Relaxed structures from a DFT study of the Sc-rich antiphase boundary on (1 0 0) with displacement vector 1/2[1 -1 1] in CsCl-type ScAl

They can include metastable forms and reference structures, such as a clean host or a free molecule. Learned potentials proposed many of the starting structures, and made any amorphous part.

The faulted cell (Al12Sc14), relaxed in r2SCAN:
26
Lattice="3.3703 0 -0.0001 0 3.3703 -0.0003 -0.0018 -0.0034 45.075" pbc="T T T"
Sc 0 0 0
Al 1.685 1.685 1.684
Sc 0 0 3.367
Al 1.685 1.686 5.056
Sc 0 0.001 6.745
Al 1.685 1.686 8.469
Sc 0 0.001 10.187
Sc 1.683 1.681 12.352
Al 3.368 3.366 14.068
Sc 1.683 1.68 15.793
Al 3.368 3.366 17.481
Sc 1.684 1.681 19.171
Al 3.369 3.367 20.853
Sc 1.683 1.682 22.538
Al 3.368 3.367 24.221
Sc 1.683 1.682 25.904
Al 3.369 3.368 27.593
Sc 1.684 1.683 29.282
Al -0.001 -0.003 31.007
Sc 1.684 1.683 32.723
Sc 3.367 3.363 34.888
Al 1.681 1.677 36.606
Sc 3.366 3.362 38.33
Al 1.681 1.677 40.019
Sc 3.367 3.363 41.708
Al 1.681 1.678 43.391
